Relaxed structures from a DFT study of an O vacancy near the interface of amorphous Al2O3 on amorphous InGa3Zn2O8

They can include metastable forms and reference structures, such as a clean host or a free molecule. Learned potentials proposed many of the starting structures, and made any amorphous part.

A periodic cell (Al52Ga30In10O157Zn20, charge +2), relaxed in r2SCAN:
269
Lattice="11 0 0 0 11 0 0 0 25.3497" pbc="T T T"
Ga 8.37 3.875 0.175
O 7.873 9.332 0.262
O 0.289 9.878 0.329
In 2.493 3.885 0.454
Zn 3.574 0.676 0.731
Zn 7.628 0.346 0.764
O 5.603 7.106 0.759
Ga 5.527 5.164 0.999
Ga 3.416 7.286 1.048
Ga 9.588 9.067 0.99
O 8.95 5.425 1.125
O 5.779 3.153 1.209
O 3.668 5.418 1.214
O 1.504 7.692 1.247
In 10.981 6.147 1.282
O 8.939 2.776 1.56
O 2.964 2.286 1.697
Zn 10.887 2.837 1.724
O 3.304 10.06 1.721
O 0.355 0.966 1.806
Zn 1.454 9.686 1.945
O 6.275 0.32 2.165
O 8.989 10.543 2.152
O 0.772 4.423 2.336
O 9.855 7.755 2.358
Ga 6.013 2.054 2.627
Zn 8.294 6.378 2.747
O 6.014 5.455 2.825
O 3.934 7.79 2.799
O 7.243 7.977 3.068
Ga 10.287 0.348 3.208
Zn 8.653 3.651 3.23
Ga 5.624 7.237 3.332
Ga 3.863 9.829 3.447
Ga 2.8 1.993 3.477
In 7.281 9.986 3.476
O 0.374 9.799 3.62
O 7.272 2.423 3.922
O 4.633 2.506 3.873
Zn 4.76 4.539 3.919
O 0.96 6.688 3.873
Ga 10.719 8.034 3.977
O 2.859 0.311 4.107
Ga 1.261 4.789 4.088
O 10.004 1.864 4.272
O 8.731 5.211 4.268
Zn 2.8 7.11 4.351
O 5.424 9.772 4.41
O 1.738 2.927 4.602
O 3.106 5.185 4.692
O 8.678 10.678 4.911
O 2.967 8.889 5.047
Zn 1.62 10.316 5.127
Ga 8.31 1.525 5.201
O 5.183 7.207 5.164
Ga 5.475 2.424 5.572
O 5.911 4.228 5.623
O 10.058 7.993 5.653
O 0.525 4.7 5.838
Zn 10.71 2.908 5.85
Ga 4.641 8.843 5.974
O 6.663 1.139 6.121
In 7.829 4.988 6.174
Zn 4.836 5.83 6.398
O 8.754 2.876 6.48
In 2.442 3.873 6.543
Zn 10.77 6.327 6.621
O 4.026 2.411 6.735
In 9.124 9.566 6.676
O 0.616 10.31 6.713
O 4.541 10.442 7.002
O 7.097 9.155 7.208
O 0.954 2.465 7.438
Ga 6.321 10.804 7.393
O 9.188 5.75 7.472
O 1.368 7.05 7.486
O 6.347 5.983 7.636
Zn 1.578 0.635 7.691
O 3.674 5.078 7.745
O 4.251 8.042 7.776
Ga 0.895 8.752 7.77
O 8.842 0.264 8.053
Ga 4.44 1.91 8.447
In 8.022 2.235 8.437
O 10.136 8.844 8.419
O 6.122 1.165 8.7
Zn 2.948 6.717 8.655
Ga 3.878 9.77 8.679
In 6.205 7.804 8.76
O 3.138 0.727 8.893
Ga 5.476 4.819 8.937
O 2.062 9.462 8.963
O 7.143 3.99 9.148
Ga 0.372 2.741 9.207
Zn 8.784 5.146 9.236
O 9.646 3.227 9.49
O 5.503 9.691 9.641
O 0.238 0.894 9.742
O 4.527 3.282 9.661
Ga 9.576 10.969 9.749
O 1.657 3.956 9.766
Ga 9.525 7.88 9.836
O 4.913 6.297 9.941
O 7.816 7.254 9.956
Zn 1.881 0.03 10.329
O 10.176 6.247 10.283
Zn 6.283 0.254 10.563
O 8.193 1.012 10.558
O 2.323 6.935 10.68
Ga 3.109 3.357 10.801
O 9.78 9.475 10.892
In 0.85 5.433 11.088
O 3.009 9.879 11.349
O 2.453 1.791 11.526
In 9.095 2.647 11.59
Zn 7.72 6.334 11.726
Ga 4.3 6.444 11.689
O -0.001 3.542 11.905
Ga 2.213 8.373 11.902
O 3.497 4.704 12.023
O 5.308 1.081 12.054
O 8.213 4.513 12.162
O 5.969 6.967 12.399
Zn 3.629 0.281 12.509
Ga 1.033 1.642 12.746
Ga 9.797 9.103 12.695
O 10.248 1.213 12.815
O 8.425 7.884 12.928
O 0.604 8.356 12.929
O 3.433 7.519 13.039
O 0.679 5.634 13.203
Ga 6.162 1.923 13.398
O 1.88 0.128 13.48
Ga 6.66 8.305 13.494
O 8.002 2.176 13.643
Al 0.038 4.075 13.606
O 5.973 3.733 13.72
Zn 4.108 4.246 13.749
Al 7.827 4.13 13.845
O 6.571 10.096 13.799
O 1.259 2.894 14.068
Al 0.731 7.047 14.163
O 9.7 10.114 14.232
Ga 9.421 1.048 14.547
O 9.575 4.07 14.589
O 7.52 5.654 14.803
Al 3.682 7.542 14.858
O 5.55 1.427 15.134
O 4.21 5.776 15.057
O 10.316 7.307 15.143
O 5.801 7.694 15.135
O 3.294 9.364 15.104
Al 1.937 10.534 15.094
O 2.036 6.807 15.278
Al 6.516 10.92 15.323
O 3.31 3.475 15.496
Al 5.901 5.877 15.633
Al 9.952 9.029 15.574
Al 8.803 6.538 15.729
Al 1.454 2.539 15.822
O 10.553 1.924 15.931
Al 2.557 5.158 15.893
O 8.131 0.403 15.95
O 2.287 0.973 16.042
Al 4.86 2.804 16.129
O 8.398 8.315 16.129
O 0.56 9.73 16.107
O 0.88 4.289 16.174
Al 9.921 3.633 16.388
O 5.869 4.231 16.516
O 5.775 9.876 16.525
Al 6.701 8.319 16.732
Al 4.104 9.44 16.694
O 8.172 2.94 16.933
O 9.11 5.25 16.935
O 3.954 7.741 16.998
O 6.825 6.476 17.158
Al 7.42 4.496 17.354
Al 8.058 1.287 17.509
O 4.423 2.035 17.624
O 2.686 5.373 17.636
Al 1.319 9.766 17.75
O 2.998 10.292 17.679
O 1.627 2.517 17.832
Al 2.84 1.139 17.881
O 10.421 3.517 18.238
Al 2.825 7.057 18.155
O 1.258 8.101 18.241
Al 1.282 4.339 18.251
O 6.624 0.672 18.368
O 6.962 8.623 18.471
O 0.769 0.142 18.64
Al 0.003 1.837 18.577
O 0.273 5.745 18.657
O 9.303 1.117 18.775
Al 7.371 6.92 18.926
Al 9.592 5.086 18.959
O 9.154 7.014 19.036
O 7.681 4.879 19.081
Al 5.207 1.627 19.185
Al 10.897 7.349 19.159
Al 6.462 10.112 19.382
O 3.462 1.005 19.621
O 4.837 9.39 19.73
O 3.446 6.903 19.78
O 1.981 4.252 20.046
O 5.995 6.455 19.973
O 6.099 2.97 20.081
O 0.522 1.908 20.305
Al 9.039 0.49 20.407
O 7.877 10.195 20.446
Al 0.979 0.129 20.532
Al 6.238 4.757 20.499
O 5.663 0.544 20.636
O 2.175 9.78 20.609
O 9.902 4.85 20.716
Al 4.975 7.837 20.656
Al 3.87 10.567 20.692
Al 3.044 5.504 20.775
O 0.346 7.527 20.805
O 10.358 10.521 20.97
Al 1.426 3.054 21.245
O 4.481 4.619 21.337
Al 6.534 1.848 21.443
Al 0.274 5.843 21.638
Al 1.888 8.194 21.619
O 8.331 1.64 21.687
O 6.354 8.333 21.699
O 3.703 8.216 21.941
O 7.284 4.942 22.026
O 1.993 6.251 21.979
Al 7.605 9.423 22.022
Al 9.031 4.707 22.24
O 1.112 0.405 22.329
O 2.8 2.47 22.256
O 0.557 4.047 22.404
O 3.985 10.928 22.526
Al 4.218 3.466 22.685
Al 10.721 10.171 22.719
O 5.762 2.561 22.837
O 9.928 6.161 22.805
O 9.169 9.033 22.785
Al 2.574 0.855 23.097
O 0.927 8.835 23.102
O 7.07 10.852 23.055
Al 8.406 1.064 23.462
Al 6.594 5.752 23.492
O 4.987 6.256 23.467
Al 4.262 7.808 23.538
Al 9.295 7.518 23.67
Al 5.367 10.699 23.653
O 9.29 3.831 23.821
O 9.988 0.401 23.944
Al 0.074 3.907 24.071
O 7.625 7.075 24.093
O 5.388 9.041 24.244
O 4.09 3.481 24.44
O 2.141 0.572 24.745
O 2.929 7.928 24.675
O 7.583 1.878 24.801
Al 5.751 2.59 24.776
O 6.685 4.53 24.827
Al 1.135 8.367 24.849
O 5.114 0.884 24.911
O 0.935 5.119 25.007
O 0.468 2.549 25.091
O 10.35 7.691 25.058
Al 6.639 8.163 25.164
Al 0.434 0.726 25.297

A periodic cell (Al52Ga30In10O157Zn20, charge +2), relaxed in r2SCAN:
269
Lattice="11 0 0 0 11 0 0 0 25.3497" pbc="T T T"
O 7.878 9.339 0.245
Ga 8.34 3.875 0.289
O 0.312 9.884 0.299
In 2.521 3.874 0.453
Zn 7.567 0.29 0.665
Zn 3.663 0.648 0.736
O 5.587 7.154 0.684
Ga 5.541 5.197 0.971
Ga 3.475 7.313 1.025
Ga 9.602 9.069 0.955
O 8.971 5.445 1.115
O 5.803 3.173 1.207
O 3.69 5.434 1.184
O 1.547 7.698 1.223
In 0.013 6.159 1.259
O 9.004 2.796 1.636
O 3.029 2.269 1.691
O 3.331 10.047 1.73
O 0.404 0.973 1.821
Zn 10.942 2.848 1.751
Zn 1.477 9.678 1.931
O 6.281 0.324 2.147
O 9.013 10.539 2.129
O 0.828 4.444 2.318
O 9.887 7.76 2.334
Ga 6.045 2.061 2.614
Zn 8.32 6.377 2.743
O 6.04 5.486 2.792
O 3.972 7.785 2.797
O 7.274 7.981 3.051
Ga 10.3 0.344 3.192
Zn 8.704 3.635 3.311
Ga 5.658 7.255 3.354
In 7.31 9.995 3.436
Ga 2.838 1.988 3.468
Ga 3.894 9.831 3.455
O 0.4 9.8 3.61
O 7.286 2.406 3.938
O 4.666 2.514 3.866
Zn 4.796 4.545 3.888
O 0.984 6.696 3.866
Ga 10.736 8.037 3.961
O 2.897 0.313 4.12
Ga 1.301 4.799 4.076
O 10.025 1.853 4.282
O 8.748 5.23 4.284
Zn 2.824 7.117 4.329
O 5.463 9.764 4.402
O 1.77 2.933 4.581
O 3.143 5.194 4.68
O 8.689 10.666 4.903
O 3.001 8.886 5.045
Zn 1.645 10.309 5.119
Ga 8.332 1.506 5.213
O 5.233 7.208 5.178
Ga 5.512 2.43 5.559
O 5.935 4.238 5.604
O 10.076 7.984 5.638
Zn 10.726 2.913 5.849
O 0.551 4.7 5.822
Ga 4.677 8.842 5.973
O 6.692 1.149 6.149
In 7.837 5.005 6.187
Zn 4.843 5.819 6.387
O 8.774 2.882 6.474
In 2.466 3.859 6.526
Zn 10.787 6.319 6.608
O 4.059 2.412 6.724
In 9.125 9.544 6.66
O 0.633 10.298 6.701
O 4.565 10.441 6.999
O 7.101 9.139 7.208
O 0.969 2.465 7.429
Ga 6.345 10.798 7.403
O 9.204 5.761 7.478
O 1.373 7.04 7.501
O 6.35 5.974 7.639
Zn 1.578 0.63 7.683
O 3.684 5.067 7.736
O 4.26 8.038 7.769
Ga 0.904 8.747 7.764
O 8.832 0.251 8.037
Ga 4.448 1.901 8.438
In 8.02 2.228 8.418
O 10.142 8.844 8.409
Zn 2.966 6.711 8.646
O 6.126 1.155 8.711
Ga 3.888 9.765 8.667
In 6.204 7.793 8.763
O 3.14 0.721 8.882
Ga 5.474 4.809 8.935
O 2.074 9.449 8.961
O 7.145 3.981 9.143
Ga 0.376 2.736 9.198
Zn 8.792 5.135 9.234
O 9.646 3.214 9.47
O 5.503 9.68 9.645
O 0.24 0.881 9.718
O 4.526 3.27 9.66
Ga 9.576 10.955 9.731
O 1.661 3.947 9.762
Ga 9.529 7.864 9.817
O 4.899 6.287 9.933
O 7.82 7.237 9.951
Zn 1.883 0.014 10.315
O 10.193 6.241 10.274
O 8.196 0.994 10.547
Zn 6.282 0.246 10.565
O 2.346 6.937 10.712
Ga 3.105 3.335 10.798
O 9.779 9.459 10.878
In 0.864 5.429 11.086
O 2.997 9.87 11.358
O 2.444 1.77 11.526
In 9.083 2.641 11.566
Zn 7.69 6.325 11.719
Ga 4.251 6.449 11.677
O 10.984 3.541 11.872
Ga 2.198 8.379 11.94
O 5.295 1.085 12.043
O 3.473 4.694 12.017
O 8.203 4.509 12.15
O 5.931 6.944 12.393
Zn 3.626 0.27 12.511
Ga 1.027 1.603 12.743
Ga 9.772 9.076 12.676
O 10.239 1.206 12.793
O 8.385 7.879 12.916
O 0.578 8.334 12.942
O 3.413 7.525 13.078
O 0.67 5.618 13.208
Ga 6.149 1.921 13.389
O 1.864 0.091 13.489
Ga 6.615 8.284 13.484
O 7.989 2.171 13.613
Al 0.02 4.053 13.568
O 5.965 3.731 13.725
Zn 4.101 4.253 13.737
Al 7.824 4.125 13.833
O 6.486 10.07 13.785
O 1.249 2.884 14.043
Al 0.707 7.024 14.18
O 9.667 10.102 14.202
Ga 9.385 1.027 14.511
O 9.574 4.045 14.572
O 7.522 5.647 14.796
Al 3.659 7.538 14.9
O 5.519 1.419 15.116
O 4.191 5.768 15.067
O 10.281 7.298 15.147
O 5.781 7.674 15.143
Al 1.933 10.519 15.115
O 3.256 9.337 15.196
O 2.007 6.772 15.306
Al 6.435 10.885 15.313
O 3.305 3.462 15.477
Al 9.911 9.025 15.548
Al 5.895 5.863 15.612
Al 1.435 2.488 15.783
Al 8.768 6.539 15.763
O 8.067 0.387 15.89
O 10.548 1.886 15.885
Al 2.553 5.121 15.893
O 2.368 0.98 15.991
Al 4.864 2.811 16.104
O 8.366 8.328 16.137
O 0.513 9.727 16.107
O 0.886 4.215 16.219
Al 9.906 3.596 16.362
O 5.861 4.233 16.495
O 5.696 9.851 16.532
Al 6.659 8.309 16.74
Al 4.031 9.426 16.825
O 8.148 2.934 16.88
O 9.118 5.222 16.929
O 3.928 7.711 17.042
O 6.842 6.454 17.141
Al 7.409 4.49 17.333
Al 7.966 1.28 17.438
O 4.477 2.082 17.635
O 2.683 5.296 17.641
O 2.822 10.32 17.716
Al 2.949 1.168 17.842
O 1.566 2.348 17.834
Al 1.201 9.667 17.769
O 10.402 3.468 18.229
Al 1.264 4.27 18.241
Al 2.807 6.976 18.166
O 1.248 8.003 18.239
O 6.592 0.616 18.317
O 6.925 8.575 18.477
O 9.278 1.083 18.6
Al 10.945 1.808 18.558
O 0.265 5.67 18.674
O 0.246 10.704 18.799
Al 7.357 6.879 18.942
Al 9.568 5.033 18.951
O 9.152 6.994 19.024
O 7.663 4.859 19.06
Al 5.291 1.602 19.216
Al 10.899 7.263 19.179
Al 6.438 10.043 19.461
O 3.524 0.986 19.589
O 4.728 9.361 19.583
Al 9.542 10.728 19.67
O 3.426 6.83 19.784
O 1.975 4.153 20.023
O 6.003 6.427 20.031
O 0.62 1.751 20.226
O 6.153 2.893 20.157
O 8.05 10.162 20.253
Al 6.223 4.688 20.54
O 5.747 0.451 20.606
Al 4.953 7.838 20.595
O 2.18 9.751 20.625
Al 0.981 0.036 20.681
O 9.868 4.762 20.693
Al 3.882 10.542 20.655
Al 3.01 5.434 20.779
O 0.279 7.474 20.84
O 10.383 10.421 21.118
Al 1.432 2.953 21.225
O 4.457 4.566 21.334
O 6.369 8.642 21.42
Al 6.7 1.712 21.572
Al 1.854 8.127 21.637
Al 0.168 5.737 21.662
O 3.693 8.178 21.904
Al 7.706 9.593 21.938
O 8.393 2.347 21.958
O 7.286 4.894 22.024
O 1.92 6.163 21.961
Al 8.949 4.204 22.128
O 2.802 2.424 22.254
O 1.108 0.403 22.419
O 0.489 3.893 22.377
O 4.001 10.922 22.481
Al 4.232 3.401 22.667
O 7.111 0.121 22.777
O 5.733 2.489 22.852
O 9.877 5.913 22.894
O 9.145 9.021 22.85
Al 10.677 10.181 22.86
Al 2.613 0.828 23.122
O 0.922 8.816 23.108
O 5.077 6.332 23.366
Al 6.652 5.736 23.46
Al 4.307 7.855 23.503
Al 5.465 10.778 23.521
Al 8.763 1.709 23.598
Al 9.325 7.411 23.622
O 9.344 3.556 23.943
O 10.049 0.535 24.029
Al 0.119 3.932 24.084
O 7.645 7.073 24.061
O 5.505 9.096 24.091
O 4.106 3.48 24.429
O 2.986 7.978 24.655
O 2.211 0.554 24.775
Al 5.76 2.581 24.768
O 6.714 4.557 24.83
Al 1.169 8.359 24.842
O 5.183 0.845 24.891
O 7.577 1.93 24.897
O 0.98 5.16 24.978
O 10.368 7.68 25.027
O 0.613 2.598 25.132
Al 6.666 8.176 25.087
Al 0.514 0.756 25.328

A periodic cell (Al52Ga30In10O157Zn20, charge +2), relaxed in r2SCAN:
269
Lattice="11 0 0 0 11 0 0 0 25.3497" pbc="T T T"
O 7.881 9.358 0.223
O 0.246 9.88 0.313
In 2.457 3.923 0.449
Zn 7.614 0.303 0.647
Ga 8.005 3.718 0.578
Zn 3.537 0.683 0.723
O 5.653 7.243 0.848
Ga 5.498 5.345 0.872
Ga 9.572 9.042 0.993
O 3.654 5.498 1.108
Ga 3.302 7.358 1.052
O 6.096 3.116 1.203
O 8.867 5.297 1.18
In 10.898 6.117 1.221
O 1.425 7.694 1.213
O 3.046 2.333 1.674
O 8.977 2.639 1.715
Zn 10.91 2.835 1.716
O 3.29 10.053 1.697
O 0.407 0.958 1.805
Zn 1.434 9.714 1.925
O 6.353 0.274 2.145
O 9.027 10.504 2.159
O 0.809 4.437 2.275
O 9.852 7.697 2.345
Ga 6.116 1.99 2.642
O 6.021 5.462 2.715
Zn 8.277 6.304 2.809
O 3.902 7.805 2.779
O 7.296 7.95 3.114
Ga 10.32 0.331 3.198
Ga 5.632 7.266 3.195
Zn 8.804 3.53 3.406
Ga 3.875 9.825 3.426
Ga 2.876 1.995 3.453
In 7.355 9.963 3.493
O 0.399 9.777 3.619
O 4.718 2.5 3.83
O 1.036 6.699 3.847
Zn 4.865 4.544 3.9
O 7.308 2.357 4.011
Ga 1.321 4.809 4.031
Ga 10.748 7.998 3.961
O 2.872 0.309 4.079
O 10.061 1.847 4.289
O 8.8 5.163 4.309
Zn 2.864 7.101 4.402
O 5.46 9.777 4.362
O 1.786 2.938 4.535
O 3.178 5.162 4.628
O 3.021 8.899 5.049
O 8.769 10.624 4.953
O 5.197 7.193 5.067
Zn 1.652 10.29 5.125
Ga 8.409 1.45 5.267
Ga 5.629 2.426 5.516
O 6.021 4.245 5.597
O 10.107 7.953 5.645
Zn 10.793 2.952 5.844
O 0.615 4.725 5.787
Ga 4.717 8.827 5.924
O 6.76 1.11 6.146
In 7.939 4.969 6.236
In 2.577 3.884 6.439
Zn 4.982 5.871 6.38
O 8.86 2.83 6.508
Zn 10.876 6.337 6.634
O 4.144 2.394 6.654
In 9.277 9.54 6.768
O 0.707 10.228 6.752
O 4.651 10.417 6.965
O 7.23 9.142 7.259
O 1.094 2.536 7.374
O 1.538 7.007 7.447
Ga 6.423 10.77 7.38
O 9.353 5.641 7.509
O 6.483 6 7.633
Zn 1.569 0.656 7.675
O 3.817 5.043 7.685
O 4.398 8.011 7.726
Ga 1.017 8.683 7.837
O 9.016 0.235 8.153
Ga 4.513 1.866 8.363
O 10.259 8.632 8.429
In 8.123 2.206 8.469
Zn 3.095 6.673 8.634
Ga 3.984 9.731 8.614
O 6.196 1.135 8.671
O 3.221 0.672 8.829
In 6.335 7.799 8.798
Ga 5.57 4.79 8.895
O 2.219 9.332 9.037
Ga 0.481 2.79 9.122
O 7.252 3.995 9.127
Zn 8.893 5.189 9.295
O 0.465 0.905 9.477
O 9.771 3.235 9.525
O 4.605 3.238 9.591
O 5.544 9.659 9.679
Ga 9.761 0.112 9.91
O 1.717 3.929 9.881
O 4.947 6.256 9.885
Ga 9.682 7.949 10.03
O 7.937 7.346 10.066
Zn 1.981 10.972 10.256
O 10.249 6.247 10.404
Zn 6.416 0.235 10.494
O 8.225 1.102 10.519
O 2.423 6.863 10.747
Ga 3.24 3.315 10.783
O 10.107 9.562 10.935
In 0.894 5.379 11.221
O 2.962 9.893 11.478
O 2.643 1.751 11.583
In 9.134 2.71 11.59
Ga 4.277 6.371 11.641
Zn 7.767 6.424 11.829
O 10.484 0.924 11.956
O 5.512 1.101 12.006
O 3.578 4.624 12.039
Ga 2.296 8.299 11.967
O 0.014 3.521 12.112
O 8.223 4.543 12.188
Zn 3.884 0.257 12.299
O 5.919 6.895 12.353
Ga 1.04 1.745 12.546
Ga 10.819 10.152 12.644
O 0.697 8.406 12.95
O 3.509 7.476 13.075
O 8.17 7.99 13.127
O 0.754 5.64 13.302
O 1.383 0 13.417
Ga 6.302 1.809 13.461
Ga 6.36 8.27 13.502
O 8.179 2.018 13.647
O 6.063 3.616 13.713
Zn 4.202 4.173 13.765
Al 0.131 4.1 13.896
Al 7.828 4.148 13.859
O 6.353 10.069 13.889
O 1.179 2.669 14.074
O 9.611 10.276 14.083
Al 0.639 7.128 14.216
Al 9.037 8.663 14.488
O 9.5 4.044 14.631
Ga 9.263 0.949 14.882
O 7.399 5.581 14.868
O 10.052 7.213 14.915
Al 3.622 7.521 14.895
O 3.314 9.388 15.039
Al 1.882 10.499 15.032
O 4.103 5.697 15.056
O 5.492 1.414 15.156
O 5.603 7.621 15.164
O 1.955 6.843 15.316
Al 6.326 10.863 15.427
O 3.24 3.428 15.485
Al 5.779 5.811 15.68
Al 1.515 2.497 15.801
O 0.774 4.271 15.832
Al 2.454 5.15 15.832
Al 8.677 6.47 15.781
O 8.103 8.218 15.928
O 2.336 0.938 15.975
O 10.451 1.869 16.035
O 0.668 9.688 15.963
O 7.942 0.332 16.059
Al 4.75 2.739 16.187
Al 9.829 3.602 16.403
O 5.756 4.167 16.557
O 5.642 9.811 16.623
Al 3.962 9.406 16.7
Al 6.536 8.241 16.761
O 8.089 2.902 16.945
O 9.033 5.215 16.981
O 3.827 7.7 16.993
O 6.713 6.403 17.202
Al 7.317 4.447 17.385
Al 7.93 1.269 17.589
O 2.529 5.325 17.583
Al 1.187 9.728 17.599
O 4.325 1.986 17.687
O 1.58 2.536 17.74
O 2.903 10.246 17.719
Al 2.738 1.062 17.895
Al 2.678 7.023 18.142
O 10.412 3.523 18.198
O 1.15 8.099 18.26
O 6.506 0.651 18.399
Al 1.26 4.3 18.388
Al 10.933 1.803 18.49
O 6.903 8.56 18.483
O 0.73 0.142 18.555
O 0.236 5.722 18.712
O 9.235 1.132 18.776
Al 9.533 5.065 18.952
Al 7.29 6.865 18.968
O 9.075 6.951 19.047
O 7.617 4.794 19.11
Al 10.812 7.342 19.176
Al 5.099 1.605 19.269
Al 6.365 10.066 19.372
O 3.291 0.974 19.67
O 3.367 6.837 19.745
O 4.744 9.313 19.692
O 5.917 6.36 19.994
O 2.013 4.195 20.062
O 0.488 1.913 20.223
O 6.022 2.852 20.211
Al 9.005 0.5 20.406
O 7.8 10.244 20.419
Al 0.957 0.12 20.455
Al 6.177 4.642 20.532
O 5.498 0.436 20.615
Al 4.926 7.786 20.628
O 2.096 9.728 20.623
O 9.875 4.804 20.701
Al 3.787 10.498 20.68
Al 3.011 5.492 20.815
O 0.229 7.495 20.842
O 10.328 10.512 20.92
Al 1.429 2.978 21.235
O 4.439 4.624 21.424
Al 6.495 1.508 21.637
Al 0.22 5.801 21.645
Al 1.808 8.174 21.61
O 6.343 8.298 21.633
O 8.354 1.655 21.686
O 3.659 8.157 21.921
O 7.232 4.929 22.034
O 1.928 6.261 21.974
Al 7.501 9.496 22.012
Al 8.96 4.63 22.169
O 1.051 0.459 22.265
O 2.796 2.439 22.278
O 0.625 4.041 22.376
O 3.876 10.865 22.541
Al 4.207 3.421 22.718
Al 10.652 10.22 22.685
O 9.084 9.089 22.784
O 6.799 10.97 22.826
O 5.732 2.514 22.883
O 9.854 6.046 22.858
Al 2.507 0.831 23.074
O 0.848 8.864 23.086
Al 8.818 1.734 23.471
O 9.334 3.488 23.524
Al 6.572 5.79 23.464
Al 4.215 7.834 23.535
O 4.965 6.294 23.605
Al 9.259 7.526 23.606
Al 5.265 10.704 23.647
O 10.038 0.516 23.94
Al 0.053 3.887 24.012
O 7.597 7.108 24.065
O 5.37 9.05 24.214
O 4.092 3.46 24.489
O 2.111 0.568 24.732
O 2.879 8.001 24.665
O 7.628 1.936 24.802
Al 5.739 2.549 24.762
O 6.649 4.598 24.82
Al 1.071 8.391 24.825
O 5.12 0.858 24.958
O 0.87 5.124 24.957
O 10.292 7.679 25.025
O 0.456 2.569 25.096
Al 6.636 8.209 25.128
Al 0.421 0.729 25.294
